Relaxed surfaces of BaZrN2 (P4/nmm)

Miller indices refer to the conventional cell with roughly a = 4.2 Å, c = 8.4 Å. A slab's termination, or an adsorbate's site, needn't be the most stable one. Unless it was free, the lattice is the bulk crystal's, which may come from another functional.

A (100) slab (6 Ba, 12 N and 6 Zr atoms), relaxed in r2SCAN:
24
Lattice="4.17 0 0 0 8.4037 0 0 0 26.225" pbc="T T F"
N 1.043 3.838 7.946
Zr 3.128 3.122 8.035
Ba 3.128 7.091 7.969
N 3.128 1.208 8.423
N 1.043 6.764 9.677
Zr 1.043 4.756 9.888
N 3.128 3.998 9.969
Ba 1.043 1.141 10.085
Ba 3.128 7.105 12.045
Zr 3.128 3.416 12.122
N 1.043 4.145 12.063
N 3.128 1.44 12.342
N 1.043 6.963 13.883
Zr 1.043 4.987 14.103
Ba 1.043 1.298 14.18
N 3.128 4.259 14.162
Ba 3.128 7.263 16.14
Zr 3.128 3.647 16.337
N 1.043 4.406 16.256
N 3.128 1.64 16.548
N 1.043 7.196 17.802
Zr 1.043 5.281 18.19
Ba 1.043 1.313 18.256
N 3.128 4.566 18.279

A (111) slab (8 Ba, 16 N and 8 Zr atoms), relaxed in r2SCAN:
32
Lattice="5.8973 0 0 2.9486 8.906 0 0 0 26.4417" pbc="T T F"
Zr 5.897 3.092 8.1
N 5.897 4.982 8.698
Ba 2.949 5.241 8.786
N 1.403 2.157 9.141
N 4.494 2.157 9.141
Ba 5.897 7.633 9.463
N 2.949 7.778 9.717
Zr 5.897 0.817 10.24
Zr 2.949 2.269 10.632
N 2.949 4.164 11.271
Ba 5.897 4.25 11.443
N 1.473 1.072 11.843
N 4.424 1.072 11.843
N 5.897 6.932 12.182
Ba 2.949 6.73 12.276
Zr 5.897 8.783 12.934
Zr 5.897 1.219 13.508
Ba 2.949 3.272 14.165
N 5.897 3.07 14.26
N 1.475 0.024 14.599
N 4.422 0.024 14.599
Ba 5.897 5.752 14.999
N 2.949 5.838 15.17
Zr 2.949 7.733 15.809
Zr 2.949 0.279 16.202
N 2.949 2.224 16.724
Ba 5.897 2.369 16.979
N 4.494 7.845 17.301
N 7.301 7.845 17.301
Ba 2.949 4.761 17.656
N 5.897 5.02 17.743
Zr 5.897 6.91 18.342

A (212) slab (14 Ba, 28 N and 14 Zr atoms), relaxed in r2SCAN:
56
Lattice="9.3244 0 0 1.8649 9.1942 0 0 0 27.9866" pbc="T T F"
Zr 9.517 6.539 8.021
Ba 7.009 3.901 8.136
N 7.783 7.452 8.421
N 9.47 4.673 8.714
N 7.218 1.677 9.353
N 10.486 7.613 9.377
Zr 6.045 7.265 9.668
Ba 0.505 2.082 9.827
Ba 3.153 4.841 9.766
Zr 8.822 8.964 9.871
N 5.917 5.314 10.19
N 4.232 8.204 10.186
N 3.153 2.396 10.963
N 6.994 8.517 11.051
Zr 2.36 7.893 11.196
Ba 8.857 5.579 11.374
Ba 5.996 2.844 11.534
Zr 3.23 0.484 11.562
N 9.78 8.942 11.848
N 2.375 6.047 11.991
N 8.895 3.005 12.464
N 1.395 0.122 12.71
Zr 7.925 8.648 13.028
Ba 5.103 6.334 13.074
Zr 8.864 1.167 13.247
Ba 2.304 3.542 13.28
N 4.191 0.509 13.561
N 7.901 6.805 13.789
N 5.153 3.786 14.198
N 6.998 0.888 14.425
Zr 2.325 0.23 14.74
Ba 10.751 7.049 14.707
Ba 7.951 4.257 14.913
Zr 5.129 1.943 14.958
N 0.47 1.275 15.277
N 4.159 7.586 15.523
N 1.355 4.544 15.995
N 3.274 1.649 16.138
Zr 7.96 0.913 16.424
Ba 7.058 7.747 16.453
Ba 4.197 5.012 16.613
Zr 1.37 2.698 16.791
N 6.06 2.075 16.936
N 9.901 8.196 17.024
N 8.822 2.387 17.801
N 7.137 5.277 17.797
Zr 4.232 1.627 18.116
Ba 9.901 5.75 18.22
Ba 3.225 8.509 18.159
Zr 7.009 3.326 18.319
N 2.568 2.978 18.61
N 5.836 8.915 18.633
N 3.585 5.918 19.273
N 5.271 3.139 19.566
Ba 6.045 6.691 19.85
Zr 3.537 4.052 19.966

A (313) slab (18 Ba, 36 N and 18 Zr atoms), relaxed in r2SCAN:
72
Lattice="9.3814 0 0 -1.8535 13.0558 0 0 0 27.6255" pbc="T T F"
Ba 6.007 0.17 8.116
Zr 2.926 2.087 8.228
N 2.394 0.165 8.405
N 4.765 2.337 8.956
Ba 4.134 9.226 9.31
N 8.144 0.685 9.385
Zr 1.035 11.383 9.414
N 0.458 9.359 9.634
N 1.671 2.658 9.652
Zr 0.682 0.708 9.913
N 2.984 11.556 9.971
Ba 7.228 3.087 10.155
Ba 3.983 5.123 10.372
Zr 1.012 7.513 10.573
N 6.267 9.631 10.672
N 0.491 5.459 10.85
N -0.391 11.892 10.86
N 2.967 7.688 11.115
Zr -1.189 9.798 11.116
Ba 5.378 12.092 11.44
Ba 3.982 1.255 11.501
Zr 1.167 3.554 11.6
N 6.401 5.447 11.651
N 0.537 1.393 11.986
N -0.374 7.956 12.08
Zr 8.27 5.815 12.294
N 2.981 3.814 12.421
Ba 5.416 7.984 12.593
N 6.507 1.664 12.651
Ba 2.151 10.275 12.701
Zr -0.668 12.555 12.942
N -0.39 3.946 13.198
N -1.296 10.464 13.24
Zr 8.326 1.87 13.446
N 1.173 12.774 13.688
Ba 5.481 4.105 13.795
Ba 2.161 6.303 13.83
N 4.615 10.69 13.938
Zr -0.684 8.538 14.18
N 8.031 6.462 14.428
N 7.084 13 14.386
Zr 6.456 10.909 14.683
Ba 5.49 0.133 14.924
Ba 2.226 2.425 15.032
N 1.135 8.744 14.974
N 4.661 6.594 15.204
Zr -0.629 4.593 15.331
N 8.015 2.453 15.546
N 7.105 9.016 15.64
N 1.241 4.961 15.974
Zr 6.474 6.854 16.025
Ba 3.659 9.153 16.124
Ba 0.41 11.371 16.185
Zr 8.83 0.61 16.51
N 4.675 2.72 16.511
N 7.15 4.949 16.775
N 6.179 11.572 16.765
N 1.375 0.777 16.954
Zr 6.63 2.895 17.053
Ba 3.658 5.285 17.254
Ba 0.414 7.321 17.471
Zr 6.959 9.7 17.712
N 2.804 11.907 17.655
N 7.184 1.049 17.991
N 5.971 7.75 17.974
N -0.502 9.723 18.241
Zr 4.753 12.081 18.211
Ba 3.508 1.182 18.315
N 2.877 8.071 18.67
N 5.247 10.243 19.22
Zr 4.715 8.321 19.398
Ba 1.635 10.238 19.509

A (101) slab (6 Ba, 12 N and 6 Zr atoms), relaxed in r2SCAN:
24
Lattice="4.17 0 0 0 9.3814 0 0 0 26.2737" pbc="T T F"
Ba 1.043 5.876 8.108
N 1.043 2.3 8.446
Zr 3.128 2.794 8.782
N 3.128 4.749 9.381
N 1.043 8.057 9.479
Zr 1.043 0.611 9.932
N 3.128 1.372 10.308
Ba 3.128 7.224 10.964
Ba 1.043 3.997 11.62
N 1.043 0.505 12.172
Zr 3.128 1.166 12.494
N 1.043 6.471 13.052
N 3.128 3.024 13.222
Zr 1.043 8.329 13.78
N 3.128 8.99 14.102
Ba 3.128 5.498 14.653
Ba 1.043 2.271 15.31
N 1.043 8.123 15.966
Zr 3.128 8.884 16.341
N 3.128 1.438 16.795
N 1.043 4.746 16.892
Zr 1.043 6.701 17.492
N 3.128 7.195 17.828
Ba 3.128 3.619 18.166

A (201) slab (12 Ba, 24 N and 12 Zr atoms), relaxed in r2SCAN:
48
Lattice="4.17 0 0 0 17.317 0 0 0 28.5568" pbc="T T F"
Ba 1.043 6.524 8.127
N 1.043 8.888 9.084
Zr 1.043 10.848 9.131
N 1.043 3.193 9.198
N 3.128 11.557 9.198
Zr 3.128 3.732 9.424
N 3.128 5.759 9.594
Ba 1.043 14.858 9.963
Ba 3.128 8.45 10.688
Zr 1.043 1.896 11.029
N 1.043 17.232 10.974
N 3.128 2.709 11.234
N 1.043 11.294 11.198
Zr 3.128 12.058 11.282
N 3.128 14.073 11.539
Ba 1.043 5.53 11.965
Ba 3.128 16.726 12.571
N 1.043 8.218 12.887
Zr 1.043 10.197 13.141
N 1.043 2.294 13.236
N 3.128 10.922 13.243
Zr 3.128 3 13.417
N 3.128 4.971 13.715
Ba 1.043 13.849 13.922
Ba 3.128 7.608 14.635
N 1.043 16.485 14.842
Zr 1.043 1.14 15.139
N 3.128 1.846 15.321
N 1.043 10.534 15.313
Zr 3.128 11.26 15.416
N 3.128 13.238 15.67
Ba 1.043 4.731 15.986
Ba 3.128 15.927 16.592
N 1.043 7.384 17.018
N 1.043 1.431 17.323
Zr 1.043 9.399 17.275
N 3.128 10.163 17.359
Zr 3.128 2.243 17.528
N 3.128 4.225 17.583
Ba 1.043 13.007 17.869
Ba 3.128 6.599 18.594
N 1.043 15.698 18.963
Zr 1.043 0.408 19.133
N 3.128 0.947 19.359
N 1.043 9.9 19.359
Zr 3.128 10.609 19.426
N 3.128 12.569 19.472
Ba 3.128 14.932 20.43
